Relaxed structures from a DFT study of Al on Ga's site next to a vacancy of O in InGaZnO4 (P2/m)

They can include metastable forms and reference structures, such as a clean host or a free molecule. Learned potentials proposed many of the starting structures, and made any amorphous part.

A periodic cell (AlGa23In24O95Zn24), relaxed in HSE06:
167
Lattice="-6.6269 -7.6318 8.5523 -6.6422 7.5823 -8.6074 -3.3892 -9.5682 -8.6349" pbc="T T T"
O -9.963 -1.79 -14.942
Ga -8.375 -2.87 -14.75
O -13.328 -5.794 -12.848
O -6.714 -5.772 -12.802
O -8.389 -2.902 -12.798
O -9.999 -5.779 -12.688
O -11.629 -2.908 -12.685
O -10.02 -0.075 -12.69
O -8.316 2.79 -12.659
In -11.679 -4.843 -11.701
In -8.358 -4.827 -11.686
In -6.695 -1.957 -11.678
In -10.011 -1.992 -11.592
In -8.324 0.903 -11.594
O -11.709 -6.766 -10.698
O -6.717 -3.878 -10.673
O -8.35 -6.736 -10.556
O -8.349 -1.032 -10.638
O -10.01 -3.904 -10.547
Zn -11.72 -6.752 -8.708
Zn -4.822 -6.832 -8.68
Zn -6.659 -3.907 -8.683
Ga -13.385 -9.587 -8.646
Ga -6.691 -9.569 -8.616
Ga -8.337 -6.743 -8.612
Ga -10.019 -3.902 -8.6
Ga -11.682 -1.049 -8.588
Zn -8.322 -1.027 -8.649
Ga -5.027 -1.014 -8.595
Ga -6.669 1.861 -8.58
O -13.474 -7.709 -8.427
O -6.69 -7.685 -8.404
O -8.397 -4.861 -8.403
O -10.055 -2.015 -8.423
O -6.71 3.746 -8.383
O -9.967 -7.641 -8.318
O -4.961 -4.864 -8.281
O -11.628 -4.813 -8.312
O -6.612 -1.961 -8.282
O -8.265 0.925 -8.295
O -13.384 -9.616 -6.479
O -6.735 -9.597 -6.45
O -8.371 -6.764 -6.458
O -10.041 -3.906 -6.459
O -11.694 -1.058 -6.476
O -9.955 -9.554 -6.376
O -15.184 -6.864 -6.44
O -11.624 -6.712 -6.363
O -13.275 -3.875 -6.355
O -3.401 -3.88 -6.426
O -5.044 -1.017 -6.43
O -6.694 1.849 -6.432
O -9.899 1.9 -6.359
O -8.329 4.735 -6.434
O -4.835 -6.754 -6.338
O -6.587 -3.851 -6.332
O -8.253 -0.975 -6.348
O -4.933 4.81 -6.311
Ga -8.337 -10.516 -6.168
Ga -9.993 -7.669 -6.176
Ga -11.649 -4.827 -6.166
Zn -11.679 -10.532 -6.097
Zn -5.01 -10.478 -6.074
Zn -13.379 -7.672 -6.12
Zn -6.646 -7.662 -6.078
Zn -8.324 -4.821 -6.075
Ga -4.977 -4.838 -6.141
Zn -9.978 -1.966 -6.065
Ga -6.635 -1.959 -6.139
Ga -8.29 0.914 -6.137
Zn -3.344 -1.944 -6.038
Zn -4.989 0.922 -6.038
Zn -6.636 3.79 -6.043
Al -3.366 -7.651 -5.849
O -8.351 -10.524 -4.222
O -10 -7.676 -4.227
O -11.646 -4.819 -4.219
O -5.005 -4.835 -4.19
O -13.297 -1.968 -4.225
O -6.657 -1.947 -4.195
O -8.304 0.908 -4.197
O -10.006 -13.365 -4.142
O -11.646 -10.525 -4.11
O -13.315 -7.661 -4.113
O -6.635 -7.637 -4.081
O -8.306 -4.794 -4.086
O -9.951 -1.94 -4.083
O -3.314 -1.918 -4.05
O -11.59 0.899 -4.119
O -4.962 0.94 -4.05
In -11.669 -12.449 -3.113
In -8.353 -12.436 -3.123
In -10.002 -9.582 -3.096
In -6.684 -9.569 -3.095
In -11.65 -6.726 -3.114
In -8.335 -6.715 -3.099
In -13.297 -3.866 -3.111
In -9.981 -3.857 -3.082
In -6.66 -3.847 -3.086
In -3.34 -3.836 -3.063
In -11.63 -0.999 -3.089
In -8.311 -0.991 -3.068
In -4.988 -0.979 -3.057
In -9.958 1.863 -3.093
In -6.636 1.874 -3.05
In -5.031 -6.694 -2.986
In -1.669 -0.96 -3.04
In -3.316 1.891 -3.038
O -11.671 -14.373 -2.122
O -8.365 -14.345 -2.051
O -6.714 -11.49 -2.097
O -8.356 -8.628 -2.096
O -10.007 -5.778 -2.096
O -11.657 -2.911 -2.092
O -5.019 -2.905 -2.068
O -6.665 -0.047 -2.062
O -10.002 -11.493 -1.984
O -11.654 -8.627 -1.988
O -13.284 -5.762 -1.973
O -3.369 -5.735 -2.026
O -8.31 -2.895 -1.958
O -9.968 -0.035 -1.958
O -5.036 -8.617 -1.923
O -6.682 -5.74 -1.94
O -1.67 -2.858 -1.927
O -3.319 -0.014 -1.927
Zn -10.006 -16.942 -0.131
Ga -8.574 -14.467 -0.09
Zn -6.718 -11.524 -0.107
Zn -8.336 -8.627 -0.105
Zn -9.987 -5.748 -0.108
Zn -11.644 -2.853 -0.103
Zn -4.983 -2.866 -0.08
Zn -6.639 -0.017 -0.072
Ga -10.006 -11.527 -0.037
Ga -6.682 -5.748 0.004
Zn -3.334 -5.719 -0.039
Ga -8.331 -2.884 -0.013
Ga -1.658 -2.827 0.017
O -8.426 -12.548 0.175
O -10.051 -9.635 0.154
O -11.693 -6.761 0.165
O -5.067 -6.732 0.193
O -6.712 -3.859 0.196
O -8.377 -0.997 0.181
O -1.662 -0.931 0.225
O -6.642 -9.571 0.297
O -8.282 -6.682 0.289
O -9.939 -3.802 0.278
O -3.261 -3.763 0.321
O -11.626 -0.903 0.3
O -4.913 -0.923 0.307
O -6.699 -5.764 2.141
O -8.352 -2.897 2.133
O -8.263 -8.575 2.237
O -9.91 -5.7 2.234
O -4.911 -2.827 2.261
Ga -6.661 -9.567 2.437
Ga -8.304 -6.689 2.431
Ga -9.952 -3.815 2.439
Zn -8.344 -12.482 2.493
Zn -4.983 -6.689 2.511
Zn -6.638 -3.814 2.511
Ga -3.287 -3.788 2.454
O -8.309 -6.695 4.373
In -6.63 -5.729 5.456
O -6.654 -7.62 6.508

A periodic cell (AlGa23In24O95Zn24, charge +2), relaxed in HSE06:
167
Lattice="-6.6269 -7.6318 8.5523 -6.6422 7.5823 -8.6074 -3.3892 -9.5682 -8.6349" pbc="T T T"
O -9.975 -1.792 -14.79
Ga -8.388 -2.865 -14.694
O -13.331 -5.806 -12.87
O -6.714 -5.778 -12.816
O -10.012 -5.799 -12.69
O -8.396 -2.92 -12.746
O -11.619 -2.925 -12.648
O -8.28 2.858 -12.622
In -11.697 -4.888 -11.695
In -8.346 -4.873 -11.688
In -6.688 -1.963 -11.663
In -8.184 0.987 -11.612
In -10.017 -2.145 -11.481
O -8.447 -0.954 -10.773
O -11.735 -6.796 -10.693
O -6.717 -3.886 -10.674
O -8.341 -6.758 -10.559
O -10.013 -4.007 -10.515
Zn -5.069 -6.709 -8.819
Zn -11.688 -6.751 -8.701
Zn -6.674 -3.885 -8.679
Zn -8.335 -1.008 -8.702
Ga -13.394 -9.587 -8.626
Ga -6.706 -9.579 -8.638
Ga -8.357 -6.747 -8.612
Ga -10.016 -3.924 -8.561
Ga -11.657 -1.037 -8.611
Ga -5.034 -1.019 -8.588
Ga -6.657 1.867 -8.564
O -10.045 -2.023 -8.543
O -13.473 -7.685 -8.381
O -6.718 -7.697 -8.403
O -8.386 -4.873 -8.387
O -8.266 0.926 -8.366
O -6.71 3.753 -8.385
O -9.97 -7.644 -8.314
O -11.634 -4.824 -8.302
O -4.976 -4.848 -8.268
O -6.646 -1.943 -8.336
O -13.406 -9.602 -6.465
Al -3.348 -7.636 -6.512
O -10.043 -3.883 -6.481
O -11.67 -1.058 -6.527
O -5.06 -1.033 -6.459
O -6.71 1.843 -6.46
O -8.346 4.73 -6.455
O -9.956 -9.551 -6.383
O -6.724 -9.591 -6.445
O -8.371 -6.769 -6.444
O -13.276 -3.862 -6.375
O -3.401 -3.903 -6.425
O -8.265 -0.975 -6.382
O -9.894 1.884 -6.378
O -11.626 -6.709 -6.349
O -6.583 -3.841 -6.329
O -4.946 4.82 -6.292
Ga -8.333 -10.508 -6.189
Ga -9.994 -7.67 -6.163
O -4.847 -6.75 -6.193
Ga -11.652 -4.822 -6.157
Zn -11.685 -10.518 -6.098
Zn -13.38 -7.665 -6.062
Zn -6.648 -7.663 -6.05
Zn -8.322 -4.821 -6.076
Ga -4.982 -4.841 -6.1
Ga -6.652 -1.955 -6.135
Zn -3.348 -1.955 -6.065
Ga -8.292 0.904 -6.144
Zn -4.997 0.912 -6.06
Zn -5.017 -10.486 -6.043
O -15.201 -6.867 -5.997
Zn -9.968 -1.957 -6.043
Zn -6.648 3.788 -6.044
O -10.007 -13.36 -4.185
O -8.349 -10.506 -4.237
O -9.99 -7.679 -4.216
O -11.633 -4.798 -4.216
O -5.026 -4.827 -4.153
O -13.274 -1.947 -4.244
O -6.672 -1.929 -4.195
O -11.586 0.899 -4.154
O -8.293 0.894 -4.209
O -11.642 -10.517 -4.11
O -13.246 -7.667 -4.066
O -6.628 -7.624 -4.05
O -8.313 -4.782 -4.09
O -9.94 -1.923 -4.078
O -3.329 -1.921 -4.076
O -4.98 0.927 -4.073
In -11.67 -12.44 -3.154
In -8.357 -12.413 -3.203
In -9.942 1.846 -3.165
In -10.003 -9.585 -3.081
In -6.691 -9.575 -3.097
In -11.604 -6.715 -3.091
In -8.361 -6.706 -3.103
In -13.262 -3.818 -3.09
In -9.977 -3.84 -3.073
In -6.688 -3.808 -3.086
In -3.342 -3.826 -3.072
In -11.618 -0.984 -3.108
In -4.993 -0.98 -3.063
In -1.683 -0.968 -3.092
In -3.329 1.872 -3.096
In -8.314 -0.978 -3.039
In -6.636 1.863 -3.045
In -5.156 -6.625 -2.899
O -11.672 -14.382 -2.198
O -3.353 -5.852 -2.168
O -8.365 -14.342 -2.135
O -6.729 -11.51 -2.105
O -8.35 -8.627 -2.098
O -9.996 -5.756 -2.081
O -11.641 -2.872 -2.076
O -5.015 -2.911 -2.071
O -6.661 -0.048 -2.051
O -9.99 -11.524 -1.984
O -11.649 -8.634 -1.977
O -4.976 -8.578 -2.011
O -13.23 -5.723 -1.962
O -6.752 -5.692 -1.91
O -8.319 -2.875 -1.943
O -1.674 -2.844 -1.932
O -9.99 -0.001 -1.943
O -3.311 -0.012 -1.945
Ga -8.332 -14.321 -0.304
Zn -6.688 -11.49 -0.11
Zn -8.338 -8.63 -0.11
Zn -9.994 -5.745 -0.095
Zn -3.326 -5.744 -0.105
Zn -11.638 -2.866 -0.083
Zn -4.987 -2.867 -0.085
Zn -6.644 -0.019 -0.062
Ga -10.014 -11.527 -0.035
Ga -6.702 -5.732 0.032
Ga -8.342 -2.87 0.002
Ga -1.674 -2.856 0.011
O -5.065 -6.72 0.104
O -9.901 -15.224 0.234
O -8.403 -12.544 0.211
O -10.05 -9.648 0.155
O -6.614 -9.547 0.234
O -11.69 -6.765 0.168
O -6.719 -3.842 0.215
O -8.391 -0.981 0.188
O -1.692 -0.959 0.223
O -8.292 -6.686 0.299
O -9.943 -3.8 0.291
O -3.272 -3.809 0.272
O -11.626 -0.911 0.324
O -4.914 -0.926 0.307
O -6.687 -5.775 2.118
O -8.363 -2.883 2.133
O -8.253 -8.595 2.209
O -9.92 -5.7 2.229
O -4.897 -2.825 2.249
Ga -6.645 -9.561 2.425
Ga -8.313 -6.701 2.388
Ga -9.961 -3.812 2.426
Ga -3.291 -3.805 2.43
Zn -8.34 -12.477 2.54
Zn -4.97 -6.693 2.48
Zn -6.641 -3.803 2.467
O -8.319 -6.71 4.326
In -6.649 -5.735 5.353
O -6.666 -7.605 6.441
Zn -6.642 -7.652 8.372

A periodic cell (AlGa23In24O95Zn24, charge +1, net moment 1 μB), relaxed in HSE06:
167
Lattice="-6.6269 -7.6318 8.5523 -6.6422 7.5823 -8.6074 -3.3892 -9.5682 -8.6349" pbc="T T T"
O -9.967 -1.809 -14.835
Ga -8.373 -2.866 -14.714
O -13.33 -5.794 -12.862
O -6.721 -5.769 -12.815
O -8.373 -2.906 -12.775
O -10.007 -5.779 -12.686
O -11.65 -2.921 -12.674
O -8.298 2.834 -12.625
In -11.686 -4.853 -11.688
In -8.358 -4.833 -11.681
In -6.688 -1.96 -11.655
In -10.029 -2.013 -11.596
In -8.261 0.94 -11.612
O -11.728 -6.775 -10.702
O -6.709 -3.888 -10.671
O -8.386 -0.997 -10.689
O -8.351 -6.738 -10.564
O -10.013 -3.902 -10.549
Zn -5.071 -6.708 -8.806
Zn -11.686 -6.743 -8.71
Zn -6.678 -3.882 -8.678
Zn -8.332 -1.015 -8.671
Ga -13.383 -9.593 -8.646
Ga -6.715 -9.579 -8.633
Ga -8.366 -6.738 -8.617
Ga -10.018 -3.897 -8.597
Ga -11.675 -1.046 -8.583
Ga -5.031 -1.015 -8.586
Ga -6.663 1.863 -8.571
O -13.455 -7.694 -8.416
O -6.731 -7.693 -8.415
O -8.399 -4.861 -8.411
O -10.049 -2.011 -8.439
O -6.709 3.749 -8.392
O -9.974 -7.647 -8.325
O -11.625 -4.812 -8.323
O -4.976 -4.838 -8.277
O -6.63 -1.947 -8.304
O -8.265 0.927 -8.31
O -13.392 -9.603 -6.494
O -6.735 -9.592 -6.471
Al -3.351 -7.64 -6.506
O -8.376 -6.763 -6.461
O -10.041 -3.905 -6.466
O -11.689 -1.063 -6.485
O -8.337 4.732 -6.452
O -9.959 -9.547 -6.383
O -11.623 -6.709 -6.361
O -13.272 -3.877 -6.364
O -3.396 -3.895 -6.44
O -8.254 -0.974 -6.356
O -5.052 -1.025 -6.443
O -9.893 1.896 -6.357
O -6.696 1.854 -6.446
O -6.587 -3.847 -6.332
O -4.939 4.817 -6.308
Ga -8.34 -10.508 -6.185
Ga -9.994 -7.667 -6.16
O -4.857 -6.744 -6.233
Ga -11.647 -4.825 -6.153
Ga -8.286 0.911 -6.151
Zn -11.683 -10.52 -6.102
Zn -5.023 -10.481 -6.055
Zn -13.37 -7.671 -6.066
Zn -6.655 -7.665 -6.057
O -15.164 -6.852 -6.14
Zn -8.324 -4.821 -6.069
Ga -4.978 -4.835 -6.109
Zn -9.97 -1.966 -6.07
Ga -6.644 -1.958 -6.133
Zn -3.349 -1.953 -6.053
Zn -4.993 0.918 -6.054
Zn -6.641 3.795 -6.039
O -10.007 -13.36 -4.175
O -8.356 -10.509 -4.236
O -9.994 -7.674 -4.218
O -11.638 -4.812 -4.21
O -5.005 -4.819 -4.172
O -13.291 -1.964 -4.236
O -6.662 -1.945 -4.192
O -8.29 0.9 -4.209
O -11.644 -10.516 -4.114
O -13.269 -7.669 -4.075
O -6.649 -7.647 -4.07
O -8.303 -4.794 -4.083
O -9.94 -1.935 -4.089
O -3.329 -1.923 -4.066
O -11.587 0.901 -4.149
O -4.976 0.933 -4.068
In -11.672 -12.439 -3.152
In -8.357 -12.416 -3.189
In -9.94 1.853 -3.161
In -10.006 -9.581 -3.088
In -6.698 -9.576 -3.082
In -11.624 -6.72 -3.09
In -8.338 -6.712 -3.089
In -9.975 -3.851 -3.082
In -13.279 -3.844 -3.088
In -6.664 -3.841 -3.079
In -3.342 -3.828 -3.053
In -11.619 -0.996 -3.124
In -8.309 -0.989 -3.061
In -4.995 -0.98 -3.063
In -1.685 -0.967 -3.084
In -6.638 1.874 -3.053
In -3.334 1.884 -3.085
In -5.051 -6.701 -2.999
O -11.674 -14.379 -2.19
O -8.366 -14.345 -2.119
O -6.736 -11.509 -2.097
O -8.364 -8.632 -2.088
O -9.995 -5.766 -2.084
O -3.357 -5.78 -2.079
O -11.644 -2.888 -2.087
O -5.019 -2.901 -2.065
O -6.666 -0.043 -2.063
O -9.996 -11.515 -1.987
O -11.646 -8.633 -1.975
O -13.265 -5.751 -1.965
O -8.311 -2.89 -1.953
O -9.981 -0.013 -1.96
O -5.049 -8.624 -1.928
O -6.674 -5.742 -1.941
O -1.673 -2.844 -1.925
O -3.316 -0.008 -1.942
Ga -8.337 -14.327 -0.274
Zn -6.691 -11.491 -0.106
Zn -8.34 -8.629 -0.103
Zn -9.987 -5.749 -0.098
Zn -3.331 -5.737 -0.069
Zn -11.634 -2.874 -0.096
Zn -4.99 -2.871 -0.082
Zn -6.646 -0.018 -0.075
Ga -10.013 -11.52 -0.038
Ga -6.681 -5.749 -0.001
Ga -8.334 -2.881 -0.012
Ga -1.673 -2.856 0.016
O -9.916 -15.236 0.224
O -8.405 -12.534 0.189
O -10.051 -9.641 0.157
O -11.69 -6.762 0.167
O -5.06 -6.728 0.185
O -6.717 -3.86 0.199
O -8.382 -0.993 0.174
O -1.696 -0.96 0.218
O -6.639 -9.559 0.293
O -8.279 -6.683 0.288
O -9.936 -3.805 0.284
O -3.274 -3.791 0.302
O -11.613 -0.921 0.303
O -4.925 -0.929 0.301
O -6.698 -5.766 2.136
O -8.358 -2.885 2.129
O -8.266 -8.584 2.229
O -9.916 -5.698 2.226
O -4.906 -2.823 2.255
Ga -6.659 -9.569 2.43
Ga -8.309 -6.694 2.399
Ga -9.957 -3.811 2.428
Ga -3.29 -3.795 2.439
Zn -8.34 -12.474 2.542
Zn -4.977 -6.69 2.477
Zn -6.641 -3.809 2.474
O -8.324 -6.704 4.341
In -6.646 -5.736 5.368
O -6.661 -7.615 6.443
Zn -6.638 -7.655 8.379

A periodic cell (AlGa23In24O95Zn24), relaxed in HSE06:
167
Lattice="-6.6269 -7.6318 8.5523 -6.6422 7.5823 -8.6074 -3.3892 -9.5682 -8.6349" pbc="T T T"
O -9.962 -1.824 -14.87
Ga -8.361 -2.87 -14.726
O -13.33 -5.788 -12.853
O -6.725 -5.761 -12.812
O -8.355 -2.894 -12.799
O -10.003 -5.765 -12.684
O -11.676 -2.919 -12.692
O -8.309 2.815 -12.626
In -11.672 -4.816 -11.683
In -8.373 -4.791 -11.677
In -10.038 -1.844 -11.727
In -6.688 -1.957 -11.644
In -8.337 0.892 -11.62
O -11.72 -6.755 -10.707
O -6.702 -3.891 -10.666
O -8.359 -6.719 -10.566
O -10.011 -3.818 -10.586
O -8.322 -1.031 -10.624
Zn -5.073 -6.706 -8.79
Ga -13.371 -9.598 -8.655
Zn -11.682 -6.731 -8.714
Zn -6.683 -3.877 -8.676
Ga -6.723 -9.579 -8.627
Ga -8.375 -6.727 -8.619
Ga -10.02 -3.868 -8.65
Zn -8.329 -1.021 -8.65
Ga -5.027 -1.012 -8.582
Ga -6.67 1.857 -8.58
O -13.439 -7.7 -8.439
O -6.742 -7.689 -8.423
O -8.413 -4.846 -8.428
O -10.052 -2.002 -8.374
O -6.709 3.742 -8.394
O -9.976 -7.648 -8.332
O -11.612 -4.796 -8.338
O -4.977 -4.829 -8.279
O -6.615 -1.95 -8.271
O -8.264 0.926 -8.27
O -13.381 -9.602 -6.514
O -6.744 -9.592 -6.489
Al -3.354 -7.645 -6.495
O -8.382 -6.755 -6.475
O -11.701 -1.067 -6.452
O -9.96 -9.542 -6.38
O -11.621 -6.704 -6.371
O -10.04 -3.916 -6.441
O -3.391 -3.89 -6.447
O -5.045 -1.018 -6.425
O -6.687 1.86 -6.431
O -8.329 4.731 -6.447
O -15.139 -6.844 -6.252
O -4.866 -6.74 -6.263
O -13.268 -3.89 -6.349
O -6.592 -3.852 -6.331
O -8.247 -0.974 -6.333
O -9.892 1.903 -6.338
O -4.932 4.812 -6.32
Ga -8.345 -10.508 -6.175
Ga -9.995 -7.662 -6.155
Zn -11.68 -10.523 -6.101
Zn -5.03 -10.481 -6.057
Zn -13.362 -7.674 -6.065
Zn -6.665 -7.666 -6.058
Ga -11.64 -4.825 -6.144
Zn -8.329 -4.817 -6.063
Ga -4.975 -4.829 -6.114
Zn -9.973 -1.972 -6.082
Ga -6.637 -1.959 -6.128
Ga -8.281 0.915 -6.148
Zn -3.348 -1.952 -6.039
Zn -4.989 0.922 -6.047
Zn -6.635 3.796 -6.034
O -10.006 -13.359 -4.16
O -8.36 -10.51 -4.231
O -9.996 -7.669 -4.218
O -11.641 -4.822 -4.199
O -4.986 -4.816 -4.187
O -13.301 -1.978 -4.225
O -6.653 -1.959 -4.188
O -8.288 0.905 -4.203
O -11.645 -10.514 -4.115
O -13.282 -7.669 -4.083
O -6.669 -7.664 -4.086
O -8.295 -4.801 -4.077
O -9.938 -1.944 -4.089
O -3.328 -1.927 -4.052
O -11.584 0.902 -4.136
O -4.973 0.938 -4.06
In -8.355 -12.417 -3.172
In -11.673 -12.438 -3.146
In -10.005 -9.576 -3.092
In -6.697 -9.572 -3.06
In -4.917 -6.792 -3.118
In -11.638 -6.725 -3.084
In -8.31 -6.717 -3.077
In -13.292 -3.868 -3.082
In -9.97 -3.861 -3.086
In -6.64 -3.876 -3.075
In -11.619 -1.006 -3.129
In -8.303 -0.999 -3.071
In -4.997 -0.981 -3.061
In -1.685 -0.968 -3.074
In -9.937 1.86 -3.148
In -6.639 1.886 -3.056
In -3.338 1.896 -3.071
In -3.342 -3.834 -3.032
O -11.677 -14.375 -2.179
O -8.367 -14.348 -2.095
O -6.742 -11.512 -2.087
O -8.377 -8.634 -2.077
O -9.99 -5.776 -2.083
O -11.646 -2.902 -2.091
O -5.023 -2.892 -2.057
O -6.669 -0.037 -2.068
O -10 -11.507 -1.985
O -11.639 -8.633 -1.969
O -13.293 -5.774 -1.967
O -6.612 -5.78 -1.972
O -3.354 -5.715 -2.012
O -8.301 -2.903 -1.958
O -9.971 -0.022 -1.967
O -5.123 -8.667 -1.857
O -1.668 -2.842 -1.915
O -3.321 -0.005 -1.935
Ga -8.34 -14.331 -0.235
Zn -6.691 -11.49 -0.1
Zn -8.34 -8.627 -0.096
Zn -9.977 -5.755 -0.099
Zn -11.63 -2.884 -0.101
Zn -4.992 -2.875 -0.078
Zn -6.647 -0.018 -0.082
Ga -10.011 -11.513 -0.037
Ga -5.052 -8.637 0.043
Ga -6.659 -5.765 -0.046
Zn -3.336 -5.732 -0.043
Ga -8.325 -2.893 -0.021
Ga -1.674 -2.858 0.024
O -9.931 -15.246 0.222
O -8.405 -12.524 0.177
O -10.051 -9.634 0.165
O -11.689 -6.76 0.17
O -5.058 -6.734 0.242
O -6.713 -3.88 0.191
O -8.372 -1.005 0.167
O -1.701 -0.961 0.218
O -6.665 -9.572 0.35
O -8.262 -6.68 0.284
O -9.929 -3.81 0.281
O -3.277 -3.776 0.332
O -11.601 -0.931 0.291
O -4.935 -0.933 0.299
O -8.351 -2.888 2.129
O -6.703 -5.762 2.167
O -9.91 -5.699 2.227
O -8.275 -8.573 2.254
O -4.913 -2.82 2.265
Ga -6.669 -9.575 2.44
Ga -8.302 -6.688 2.415
Ga -9.951 -3.812 2.433
Zn -8.34 -12.474 2.549
Zn -4.982 -6.689 2.483
Zn -6.639 -3.818 2.484
Ga -3.289 -3.789 2.45
O -8.329 -6.698 4.361
In -6.643 -5.736 5.385
O -6.656 -7.623 6.45
Zn -6.636 -7.659 8.391

A periodic cell (AlGa23In24O95Zn24, charge +1, net moment 1 μB), relaxed in HSE06:
167
Lattice="-6.6269 -7.6318 8.5523 -6.6422 7.5823 -8.6074 -3.3892 -9.5682 -8.6349" pbc="T T T"
O -9.969 -1.79 -15.06
O -13.35 -5.808 -12.818
O -6.699 -5.78 -12.78
O -8.399 -2.894 -12.825
O -10.011 -0.071 -12.768
O -9.999 -5.782 -12.687
O -11.625 -2.904 -12.708
O -8.313 2.781 -12.689
In -11.676 -4.841 -11.709
In -8.361 -4.827 -11.692
In -6.696 -1.951 -11.692
In -10.012 -1.985 -11.614
In -8.325 0.903 -11.61
O -11.707 -6.758 -10.697
O -6.727 -3.869 -10.682
O -8.356 -1.026 -10.662
O -8.355 -6.732 -10.556
O -10.01 -3.891 -10.559
Zn -11.666 -6.728 -8.716
Zn -5.059 -6.71 -8.661
Zn -6.694 -3.857 -8.693
Zn -8.332 -1.011 -8.664
Ga -13.351 -9.608 -8.636
Ga -6.728 -9.6 -8.614
Ga -8.375 -6.732 -8.616
Ga -10.017 -3.88 -8.608
Ga -5.031 -0.999 -8.6
Ga -6.674 1.85 -8.583
Ga -8.328 4.692 -8.596
O -13.389 -7.715 -8.41
O -6.756 -7.71 -8.399
O -8.404 -4.851 -8.414
O -10.057 -1.998 -8.434
O -6.716 3.732 -8.379
O -9.971 -7.656 -8.314
O -11.62 -4.796 -8.316
O -4.978 -4.787 -8.287
O -6.623 -1.93 -8.29
O -8.276 0.93 -8.299
O -15.201 -6.867 -6.591
O -13.378 -9.617 -6.489
O -6.747 -9.607 -6.465
O -4.835 -6.755 -6.458
O -8.383 -6.748 -6.46
O -10.037 -3.886 -6.462
O -11.686 -1.042 -6.459
O -9.955 -9.551 -6.369
O -11.614 -6.691 -6.359
O -3.398 -3.867 -6.445
O -5.047 -1.016 -6.431
O -6.698 1.835 -6.429
O -8.345 4.701 -6.419
O -13.257 -3.847 -6.343
O -6.598 -3.836 -6.339
O -8.258 -0.971 -6.34
O -9.908 1.885 -6.33
O -4.926 4.785 -6.297
Ga -14.985 -10.525 -6.207
Ga -8.349 -10.531 -6.165
Ga -9.994 -7.667 -6.167
Ga -11.637 -4.808 -6.157
Ga -4.984 -4.812 -6.158
Zn -11.669 -10.544 -6.096
Zn -5.035 -10.509 -6.082
Zn -13.347 -7.677 -6.126
Zn -6.674 -7.672 -6.087
Zn -8.33 -4.808 -6.073
Ga -6.641 -1.946 -6.136
Ga -8.295 0.911 -6.125
Zn -9.977 -1.954 -6.05
Zn -3.342 -1.926 -6.04
Zn -4.989 0.919 -6.033
Zn -6.639 3.773 -6.04
Al -3.376 -7.656 -5.922
O -8.353 -10.524 -4.22
O -10.001 -7.673 -4.226
O -11.643 -4.812 -4.214
O -5.003 -4.849 -4.224
O -13.293 -1.948 -4.198
O -6.658 -1.95 -4.193
O -8.306 0.905 -4.182
O -10.003 -13.382 -4.098
O -11.644 -10.526 -4.108
O -13.323 -7.653 -4.139
O -6.628 -7.634 -4.108
O -8.307 -4.791 -4.088
O -9.954 -1.934 -4.067
O -3.313 -1.921 -4.052
O -11.603 0.909 -4.066
O -4.961 0.934 -4.044
In -11.669 -12.442 -3.102
In -8.353 -12.426 -3.113
In -10.002 -9.573 -3.099
In -6.681 -9.562 -3.113
In -11.65 -6.721 -3.117
In -8.333 -6.71 -3.106
In -13.296 -3.869 -3.114
In -9.978 -3.856 -3.075
In -6.662 -3.852 -3.092
In -3.342 -3.844 -3.084
In -11.625 -1.001 -3.063
In -8.306 -0.997 -3.062
In -4.992 -0.988 -3.059
In -9.951 1.857 -3.075
In -6.637 1.869 -3.052
In -5.028 -6.697 -3.012
In -1.676 -0.967 -3.03
In -3.322 1.884 -3.03
O -11.673 -14.376 -2.065
O -6.704 -11.48 -2.107
O -8.347 -8.623 -2.107
O -10.005 -5.779 -2.097
O -3.369 -5.745 -2.054
O -11.66 -2.917 -2.081
O -5.016 -2.922 -2.081
O -6.663 -0.05 -2.058
O -8.376 -14.347 -1.96
O -9.997 -11.485 -1.976
O -11.662 -8.621 -1.998
O -13.291 -5.767 -1.981
O -6.676 -5.746 -1.954
O -8.308 -2.9 -1.953
O -5.027 -8.609 -1.947
O -1.677 -2.882 -1.933
O -9.963 -0.033 -1.936
O -3.322 -0.023 -1.916
Zn -6.668 -11.454 -0.123
Zn -8.328 -8.607 -0.117
Zn -9.977 -5.762 -0.111
Zn -3.345 -5.736 -0.058
Zn -11.624 -2.916 -0.098
Zn -4.994 -2.892 -0.091
Zn -6.64 -0.03 -0.071
Ga -8.355 -14.333 -0.045
Ga -10 -11.481 -0.038
Ga -5.03 -8.61 0.008
Ga -6.679 -5.754 -0.004
Ga -8.321 -2.904 -0.01
Zn -0.008 -0.025 -0.022
O -10.044 -9.601 0.149
O -8.379 -12.457 0.188
O -11.692 -6.753 0.163
O -5.066 -6.726 0.182
O -6.709 -3.874 0.198
O -8.36 -1.021 0.196
O -1.718 -1.003 0.233
O -6.631 -9.532 0.297
O -8.274 -6.678 0.295
O -9.921 -3.826 0.294
O -3.286 -3.797 0.326
O -11.574 -0.964 0.309
O -4.934 -0.958 0.313
O -6.691 -5.77 2.161
O -8.342 -2.912 2.154
O -8.255 -8.568 2.259
O -9.902 -5.714 2.261
O -4.918 -2.843 2.287
Zn -8.332 -12.441 2.483
Ga -6.648 -9.543 2.456
Ga -8.294 -6.688 2.455
Ga -9.94 -3.832 2.454
Zn -6.636 -3.83 2.541
Ga -3.304 -3.81 2.474
Zn -4.985 -6.687 2.55
O -8.297 -6.693 4.412
In -6.635 -5.731 5.511
O -6.661 -7.619 6.574
